Relaxed point defects in SiScCoRu (F-43m)

Each is one defect in a periodic cell, named by the atoms that it adds and removes. Nearby atoms may have rearranged, and its site needn't be the most stable one. Unless it was free, the lattice is the bulk crystal's, which may come from another functional.

One Sc vacancy (Co16Ru16Sc15Si16, net moment 1.9 μB), relaxed in r2SCAN:
63
Lattice="-5.9453 5.9453 -5.9453 5.9453 5.9453 -5.9453 5.9453 -5.9453 -5.9453" pbc="T T T"
Co 4.5 4.5 -16.292
Sc 2.97 2.97 -14.853
Si 5.946 2.998 -14.845
Si 2.998 5.946 -14.845
Ru 1.476 1.476 -13.357
Co 10.401 1.487 -13.366
Ru 4.467 4.467 -13.378
Co 1.487 10.4 -13.366
Co 7.403 4.361 -13.349
Co 4.361 7.403 -13.349
Si 0.001 0.001 -11.857
Sc 8.941 -0.003 -11.884
Sc 5.912 2.93 -11.858
Si 2.97 2.97 -11.885
Sc 2.93 5.912 -11.858
Sc -0.003 8.941 -11.884
Si 5.827 5.827 -11.772
Co 1.531 1.531 -10.45
Ru 1.468 -1.454 -10.373
Ru -1.454 1.468 -10.373
Co 7.433 1.475 -10.401
Co 1.475 7.433 -10.401
Ru 4.359 1.561 -10.304
Ru 1.561 4.359 -10.304
Co 4.394 4.394 -10.34
Si 3.026 -0.054 -8.971
Si -0.054 3.026 -8.971
Sc 5.942 -0.007 -8.941
Si 5.94 2.97 -8.915
Sc 8.907 2.97 -8.916
Sc -0.007 5.942 -8.941
Si 2.97 5.94 -8.915
Sc 5.912 5.912 -8.876
Sc 2.97 8.907 -8.916
Sc 0.217 0.217 -8.676
Ru 2.411 2.411 -8.357
Co 4.505 1.531 -7.477
Ru 4.359 4.359 -7.506
Co 1.531 4.505 -7.477
Ru 4.428 -1.454 -7.413
Co 7.42 -1.49 -7.433
Ru 7.411 1.476 -7.422
Ru -1.454 4.427 -7.413
Co -1.49 7.42 -7.433
Ru 1.476 7.411 -7.422
Sc 2.73 0.217 -6.163
Sc 0.217 2.73 -6.163
Si 2.954 -2.948 -5.946
Sc 5.938 -2.949 -5.942
Si 5.911 0.001 -5.947
Si -2.947 2.954 -5.946
Si 3.026 3.026 -5.892
Sc -2.949 5.938 -5.942
Si 0.001 5.911 -5.947
Ru 1.488 -1.479 -4.467
Co 4.401 -1.445 -4.501
Ru -1.479 1.487 -4.467
Ru 4.428 1.468 -4.492
Co -1.445 4.401 -4.501
Ru 1.468 4.427 -4.492
Co 1.458 1.458 -4.362
Si 2.954 0.001 -2.998
Si 0.001 2.954 -2.998

One Co vacancy (Co15Ru16Sc16Si16), relaxed in r2SCAN:
63
Lattice="-5.9453 5.9453 -5.9453 5.9453 5.9453 -5.9453 5.9453 -5.9453 -5.9453" pbc="T T T"
Co 4.472 4.472 -16.36
Si 5.957 2.989 -14.875
Si 2.989 5.957 -14.875
Co 4.446 1.497 -13.363
Co 1.497 4.446 -13.363
Ru 4.509 4.509 -13.427
Si 3.036 3.036 -11.954
Si 5.929 0.012 -11.879
Sc 5.959 2.987 -11.905
Si 0.012 5.929 -11.879
Sc 2.987 5.959 -11.905
Sc 2.846 0.127 -11.764
Sc 0.127 2.846 -11.764
Co 4.446 -1.473 -10.394
Ru 4.51 1.486 -10.404
Co 7.432 1.486 -10.404
Ru 10.353 1.486 -10.404
Co -1.473 4.446 -10.394
Co 4.446 4.446 -10.415
Ru 1.486 4.51 -10.404
Co 1.486 7.432 -10.404
Ru 1.486 10.353 -10.404
Sc 0.127 0.127 -9.045
Sc 2.846 2.846 -9.045
Si 5.957 -2.984 -8.902
Si 3.036 -0.064 -8.854
Sc 5.959 -0.015 -8.903
Si -0.064 3.036 -8.854
Si 5.929 2.961 -8.93
Si 2.961 5.929 -8.93
Sc 5.931 5.931 -8.932
Si -2.984 5.957 -8.902
Sc -0.015 5.959 -8.903
Ru 4.409 4.409 -7.481
Co 4.472 -4.469 -7.418
Co 1.497 -1.473 -7.445
Ru 4.509 -1.536 -7.382
Co -1.473 1.497 -7.445
Ru 1.486 1.486 -7.38
Co 4.446 1.476 -7.445
Ru 7.432 1.486 -7.432
Co 1.476 4.446 -7.445
Co -4.469 4.472 -7.418
Ru -1.536 4.509 -7.382
Ru 1.486 7.432 -7.432
Si 0.012 0.012 -5.961
Si 2.961 2.961 -5.961
Sc 5.931 2.959 -5.96
Sc 2.959 5.931 -5.96
Si 5.881 5.881 -6.009
Si 2.989 -2.984 -5.934
Sc 2.987 -0.015 -5.931
Si -2.984 2.989 -5.934
Sc -0.015 2.987 -5.931
Ru 1.486 -1.486 -4.459
Ru -1.486 1.486 -4.459
Co 1.486 1.486 -4.459
Ru 4.459 1.486 -4.459
Ru 1.486 4.459 -4.459
Sc 2.959 -2.958 -2.958
Sc -2.958 2.959 -2.958
Sc 2.987 2.987 -2.986
Ru 1.486 1.486 -1.538

One Ru vacancy (Co16Ru15Sc16Si16), relaxed in r2SCAN:
63
Lattice="-5.9453 5.9453 -5.9453 5.9453 5.9453 -5.9453 5.9453 -5.9453 -5.9453" pbc="T T T"
Co 4.459 4.459 -16.288
Sc 2.962 2.962 -14.846
Ru 4.459 4.459 -13.377
Sc 2.989 0.01 -11.88
Si 8.928 2.946 -11.901
Sc 0.01 2.989 -11.88
Si 2.983 2.983 -11.864
Sc 5.956 2.962 -11.907
Si 5.935 5.935 -11.864
Sc 2.962 5.956 -11.907
Si 2.946 8.928 -11.901
Si 0.068 0.068 -11.823
Co 7.479 1.439 -10.452
Co 4.459 4.459 -10.466
Co 1.439 7.479 -10.452
Co 1.534 1.534 -10.357
Ru 4.455 1.506 -10.385
Ru 10.4 1.467 -10.424
Ru 1.506 4.455 -10.385
Ru 7.412 4.463 -10.385
Ru 4.463 7.412 -10.385
Ru 1.467 10.4 -10.424
Si 6.013 2.905 -8.986
Si 2.905 6.013 -8.986
Sc 2.962 -2.956 -8.928
Sc 0.01 0.01 -8.901
Si 2.983 0.026 -8.908
Sc 5.956 -0.017 -8.928
Si 8.928 -0.01 -8.944
Sc -2.956 2.962 -8.928
Si 0.026 2.983 -8.908
Sc -0.017 5.956 -8.928
Si -0.01 8.928 -8.944
Sc 3.147 3.147 -8.743
Sc 5.771 5.771 -8.743
Co 4.459 -4.397 -7.432
Co 1.486 -1.486 -7.432
Ru 4.459 -1.486 -7.432
Co 7.432 -1.486 -7.432
Co 4.459 1.424 -7.432
Co -1.486 1.486 -7.432
Ru 1.506 1.506 -7.436
Ru 7.412 1.506 -7.428
Co -4.397 4.459 -7.432
Ru -1.486 4.459 -7.432
Co 1.424 4.459 -7.432
Co -1.486 7.432 -7.432
Ru 1.506 7.412 -7.428
Sc 5.771 3.147 -6.12
Sc 3.147 5.771 -6.12
Si 5.935 0.026 -5.956
Si 0.026 5.935 -5.956
Sc 2.962 -0.017 -5.935
Si 2.905 2.905 -5.877
Sc -0.017 2.962 -5.935
Co 4.459 -1.486 -4.459
Ru 4.463 1.506 -4.479
Co -1.486 4.459 -4.459
Ru 1.506 4.463 -4.479
Co 1.439 1.439 -4.411
Si 2.946 -0.01 -2.962
Si -0.01 2.946 -2.962
Ru 1.467 1.467 -1.49

One Si vacancy (Co16Ru16Sc16Si15, net moment 2.9 μB), relaxed in r2SCAN:
63
Lattice="-5.9453 5.9453 -5.9453 5.9453 5.9453 -5.9453 5.9453 -5.9453 -5.9453" pbc="T T T"
Si 5.942 2.992 -14.867
Ru 7.449 1.482 -13.361
Ru 4.463 4.475 -13.394
Si 5.972 0.006 -11.885
Si 2.953 2.969 -11.887
Sc 5.925 2.978 -11.901
Sc 2.968 5.935 -11.87
Sc 9.062 0.174 -11.716
Ru 1.477 -1.477 -10.377
Ru 7.449 -1.47 -10.409
Co 1.551 1.472 -10.419
Ru 4.456 1.481 -10.409
Co 7.368 1.486 -10.404
Ru 1.47 4.442 -10.409
Co 4.457 4.45 -10.405
Co 1.495 7.431 -10.402
Sc -0.174 0.174 -9.062
Si 5.942 -2.976 -8.898
Si 2.953 0.003 -8.921
Sc 5.925 -0.011 -8.913
Sc 2.987 2.977 -8.914
Si 5.975 2.958 -8.933
Si 2.976 5.949 -8.898
Sc 0.011 5.966 -8.913
Si 8.83 -0.081 -8.83
Si 0.081 3.061 -8.83
Co 1.443 -1.443 -7.473
Ru 7.456 1.479 -7.456
Ru -1.479 4.434 -7.456
Ru 7.422 -4.432 -7.422
Ru 4.463 -1.503 -7.415
Co 7.389 -1.528 -7.389
Co -1.486 1.486 -7.368
Ru 1.47 1.482 -7.449
Co 4.457 1.485 -7.44
Co 1.528 4.502 -7.389
Ru 4.432 4.468 -7.422
Co -1.485 7.434 -7.44
Si 2.884 -2.884 -6.026
Si -0.006 0.006 -5.972
Sc 2.968 0.02 -5.956
Sc 5.971 2.939 -5.971
Si -2.958 2.958 -5.975
Sc -2.939 5.92 -5.971
Si 5.939 -0.027 -5.939
Sc 0.011 2.978 -5.925
Si 2.976 2.992 -5.942
Sc 5.771 -3.117 -5.771
Ru 1.511 -1.511 -4.466
Co 4.459 -1.423 -4.459
Ru -1.481 1.481 -4.456
Co 1.495 1.488 -4.46
Ru 4.464 1.489 -4.464
Co 4.473 4.394 -4.473
Co -1.485 4.45 -4.457
Sc 3.161 -3.161 -3.161
Sc 0.025 -0.025 -3.007
Si 2.987 -0.03 -2.987
Sc -2.977 2.977 -2.987
Sc 2.969 2.958 -2.969
Co 1.565 -1.565 -1.565
Co -1.472 1.472 -1.551
Ru 0.006 -0.006 -0.006
